Relaxed surfaces of SnSiGe2 (I-42d)

Miller indices refer to the conventional cell with roughly a = 5.8 Å, c = 11.6 Å. A slab's termination, or an adsorbate's site, needn't be the most stable one. Unless it was free, the lattice is the bulk crystal's, which may come from another functional.

A (102) slab with O added as an adsorbate (16 Ge, 1 O, 8 Si and 8 Sn atoms), relaxed in r2SCAN with the first 16 atoms held:
33
Lattice="5.8369 0 0 0 16.4406 0 0 0 20.7222" pbc="T T F"
Ge 4.318 2.311 5.577
Ge 4.564 6.186 5.705
Ge 4.048 14.374 5.73
Ge 4.296 10.044 5.828
Sn 5.518 0.057 6.405
Si 5.537 4.158 6.533
Sn 5.576 12.297 6.471
Si 5.594 8.176 6.605
Sn 3.111 2.013 8.022
Sn 3.076 6.144 7.971
Ge 1.637 8.372 8.001
Si 3.116 10.283 7.956
Si 3.131 14.37 8.013
Ge 1.829 12.327 8.057
Ge 1.419 4.075 8.159
Ge 1.606 16.258 8.203
Ge 4.511 14.536 10.01
Ge 4.67 5.934 10.128
Ge 4.256 10.268 10.095
Ge 4.747 2.022 10.159
Sn 0.141 12.323 10.172
Si 0.209 16.413 10.207
Si 0.265 4.016 10.256
Sn 0.151 8.27 10.308
Si 2.489 10.378 11.703
Sn 2.676 2.031 11.776
Si 2.972 5.792 11.756
Sn 2.572 14.377 11.789
O 2.906 7.237 12.433
Ge 1.098 0.012 12.513
Ge 1.327 4.216 12.465
Ge 1.302 12.218 12.644
Ge 1.496 8.447 12.755

A (102) slab with S added as an adsorbate (16 Ge, 1 S, 8 Si and 8 Sn atoms), relaxed in r2SCAN with the first 16 atoms held:
33
Lattice="5.8369 0 0 0 16.4406 0 0 0 20.7222" pbc="T T F"
Ge 4.318 2.311 5.577
Ge 4.564 6.186 5.705
Ge 4.048 14.374 5.73
Ge 4.296 10.044 5.828
Sn 5.518 0.057 6.405
Si 5.537 4.158 6.533
Sn 5.576 12.297 6.471
Si 5.594 8.176 6.605
Sn 3.111 2.013 8.022
Sn 3.076 6.144 7.971
Ge 1.637 8.372 8.001
Si 3.116 10.283 7.956
Si 3.131 14.37 8.013
Ge 1.829 12.327 8.057
Ge 1.419 4.075 8.159
Ge 1.606 16.258 8.203
Ge 4.539 14.471 9.957
Ge 4.404 10.31 10.064
Si 0.101 16.402 10.068
Ge 4.616 1.999 10.234
Ge 4.518 5.95 10.233
Sn 0.125 8.166 10.231
Si 0.159 4.023 10.276
Sn 0.335 12.321 10.292
Si 2.631 6.236 11.625
Si 2.696 10.301 11.704
Sn 2.516 2.149 11.933
Ge 1.198 16.17 12.189
Sn 3.329 14.467 12.282
Ge 1.241 4.434 12.466
Ge 1.631 8.265 12.464
Ge 1.701 12.208 12.779
S 5.2 15.772 13.521

A (102) slab with S added as an adsorbate (16 Ge, 1 S, 8 Si and 8 Sn atoms), relaxed in r2SCAN with the first 16 atoms held:
33
Lattice="5.8369 0 0 0 16.4406 0 0 0 20.7222" pbc="T T F"
Ge 4.318 2.311 5.577
Ge 4.564 6.186 5.705
Ge 4.048 14.374 5.73
Ge 4.296 10.044 5.828
Sn 5.518 0.057 6.405
Si 5.537 4.158 6.533
Sn 5.576 12.297 6.471
Si 5.594 8.176 6.605
Sn 3.111 2.013 8.022
Sn 3.076 6.144 7.971
Ge 1.637 8.372 8.001
Si 3.116 10.283 7.956
Si 3.131 14.37 8.013
Ge 1.829 12.327 8.057
Ge 1.419 4.075 8.159
Ge 1.606 16.258 8.203
Ge 4.485 14.517 10.033
Si 0.099 4.083 10.147
Ge 4.556 6.036 10.133
Ge 4.393 10.192 10.07
Si 0.151 0 10.222
Sn 0.162 12.334 10.179
Ge 4.602 2.044 10.251
Sn 0.355 8.206 10.381
Si 2.684 10 11.712
Sn 2.546 14.131 11.815
Sn 2.49 1.906 11.971
Ge 1.383 4.426 12.157
Si 3.488 5.929 12.253
Ge 0.989 16.21 12.543
Ge 1.362 11.852 12.6
Ge 1.996 7.967 12.763
S 5.131 5.063 13.428

A (102) slab (16 Ge, 8 Si and 8 Sn atoms), relaxed in r2SCAN with the first 16 atoms held:
32
Lattice="5.8369 0 0 0 16.4406 0 0 0 20.7222" pbc="T T F"
Ge 4.318 2.311 5.577
Ge 4.564 6.186 5.705
Ge 4.048 14.374 5.73
Ge 4.296 10.044 5.828
Sn 5.518 0.057 6.405
Si 5.537 4.158 6.533
Sn 5.576 12.297 6.471
Si 5.594 8.176 6.605
Sn 3.111 2.013 8.022
Sn 3.076 6.144 7.971
Ge 1.637 8.372 8.001
Si 3.116 10.283 7.956
Si 3.131 14.37 8.013
Ge 1.829 12.327 8.057
Ge 1.419 4.075 8.159
Ge 1.606 16.258 8.203
Ge 4.521 14.515 10.021
Ge 4.335 10.259 10.063
Ge 4.746 2.006 10.166
Ge 4.556 5.964 10.221
Sn 0.192 12.321 10.198
Si 0.213 16.402 10.209
Si 0.198 4.051 10.264
Sn 0.159 8.193 10.252
Si 2.675 6.161 11.614
Sn 2.654 2.037 11.749
Si 2.617 10.183 11.687
Sn 2.597 14.286 11.817
Ge 1.378 4.292 12.392
Ge 1.649 8.152 12.516
Ge 1.123 16.404 12.493
Ge 1.397 12.03 12.643

A (102) slab (16 Ge, 8 Si and 8 Sn atoms), relaxed in HSE06+D4 with the first 16 atoms held:
32
Lattice="5.8369 0 0 0 16.4406 0 0 0 20.7222" pbc="T T F"
Ge 4.318 2.311 5.577
Ge 4.564 6.186 5.705
Ge 4.048 14.374 5.73
Ge 4.296 10.044 5.828
Sn 5.518 0.057 6.405
Si 5.537 4.158 6.533
Sn 5.576 12.297 6.471
Si 5.594 8.176 6.605
Sn 3.111 2.013 8.022
Sn 3.076 6.144 7.971
Ge 1.637 8.372 8.001
Si 3.116 10.283 7.956
Si 3.131 14.37 8.013
Ge 1.829 12.327 8.057
Ge 1.419 4.075 8.159
Ge 1.606 16.258 8.203
Ge 4.339 10.251 10.034
Ge 4.546 14.519 9.981
Ge 4.764 2.006 10.129
Sn 0.162 12.309 10.148
Si 0.195 4.051 10.238
Ge 4.566 5.955 10.185
Sn 0.13 8.185 10.201
Si 0.214 16.406 10.183
Si 2.669 6.171 11.543
Si 2.593 10.183 11.62
Sn 2.67 2.038 11.686
Sn 2.618 14.286 11.752
Ge 1.394 4.292 12.351
Ge 1.621 8.154 12.457
Ge 1.144 16.403 12.46
Ge 1.385 12.041 12.582

A (102) slab with O added as an adsorbate (16 Ge, 1 O, 8 Si and 8 Sn atoms), relaxed in HSE06+D4 with the first 16 atoms held:
33
Lattice="5.8369 0 0 0 16.4406 0 0 0 20.7222" pbc="T T F"
Ge 4.318 2.311 5.577
Ge 4.564 6.186 5.705
Ge 4.048 14.374 5.73
Ge 4.296 10.044 5.828
Sn 5.518 0.057 6.405
Si 5.537 4.158 6.533
Sn 5.576 12.297 6.471
Si 5.594 8.176 6.605
Sn 3.111 2.013 8.022
Sn 3.076 6.144 7.971
Ge 1.637 8.372 8.001
Si 3.116 10.283 7.956
Si 3.131 14.37 8.013
Ge 1.829 12.327 8.057
Ge 1.419 4.075 8.159
Ge 1.606 16.258 8.203
Ge 4.536 14.541 9.976
Ge 4.762 2.026 10.128
Ge 4.681 5.925 10.086
Ge 4.256 10.267 10.066
Sn 0.112 12.312 10.12
Si 0.263 4.018 10.232
Sn 0.112 8.263 10.248
Si 0.206 16.422 10.178
Si 2.466 10.408 11.637
Sn 2.679 2.035 11.702
Si 2.949 5.798 11.666
Sn 2.591 14.393 11.724
O 2.842 7.259 12.279
Ge 1.335 4.211 12.43
Ge 1.114 0.02 12.473
Ge 1.286 12.253 12.584
Ge 1.456 8.471 12.665

A (102) slab with S added as an adsorbate (16 Ge, 1 S, 8 Si and 8 Sn atoms), relaxed in HSE06+D4 with the first 16 atoms held:
33
Lattice="5.8369 0 0 0 16.4406 0 0 0 20.7222" pbc="T T F"
Ge 4.318 2.311 5.577
Ge 4.564 6.186 5.705
Ge 4.048 14.374 5.73
Ge 4.296 10.044 5.828
Sn 5.518 0.057 6.405
Si 5.537 4.158 6.533
Sn 5.576 12.297 6.471
Si 5.594 8.176 6.605
Sn 3.111 2.013 8.022
Sn 3.076 6.144 7.971
Ge 1.637 8.372 8.001
Si 3.116 10.283 7.956
Si 3.131 14.37 8.013
Ge 1.829 12.327 8.057
Ge 1.419 4.075 8.159
Ge 1.606 16.258 8.203
Ge 4.553 14.461 9.921
Ge 4.417 10.315 10.028
Si 0.091 16.397 10.038
Ge 4.62 1.988 10.206
Si 0.148 4.006 10.24
Ge 4.539 5.933 10.19
Sn 0.087 8.159 10.171
Sn 0.328 12.321 10.256
Si 2.624 6.22 11.513
Si 2.68 10.316 11.624
Sn 2.501 2.141 11.852
Ge 1.21 16.151 12.127
Sn 3.34 14.455 12.224
Ge 1.243 4.428 12.414
Ge 1.633 8.254 12.362
Ge 1.7 12.214 12.744
S 5.214 15.732 13.454

A (102) slab with S added as an adsorbate (16 Ge, 1 S, 8 Si and 8 Sn atoms), relaxed in HSE06+D4 with the first 16 atoms held:
33
Lattice="5.8369 0 0 0 16.4406 0 0 0 20.7222" pbc="T T F"
Ge 4.318 2.311 5.577
Ge 4.564 6.186 5.705
Ge 4.048 14.374 5.73
Ge 4.296 10.044 5.828
Sn 5.518 0.057 6.405
Si 5.537 4.158 6.533
Sn 5.576 12.297 6.471
Si 5.594 8.176 6.605
Sn 3.111 2.013 8.022
Sn 3.076 6.144 7.971
Ge 1.637 8.372 8.001
Si 3.116 10.283 7.956
Si 3.131 14.37 8.013
Ge 1.829 12.327 8.057
Ge 1.419 4.075 8.159
Ge 1.606 16.258 8.203
Ge 4.396 10.172 10.032
Ge 4.516 14.523 9.991
Si 0.079 4.082 10.114
Ge 4.564 6.034 10.094
Sn 0.125 12.311 10.12
Si 0.153 0.008 10.192
Ge 4.608 2.043 10.223
Sn 0.331 8.189 10.328
Si 2.669 10.038 11.653
Sn 2.57 14.173 11.746
Sn 2.467 1.92 11.873
Ge 1.375 4.451 12.1
Si 3.56 5.971 12.236
Ge 1.353 11.903 12.528
Ge 0.998 16.228 12.511
Ge 1.958 8.033 12.767
S 5.18 5.057 13.387
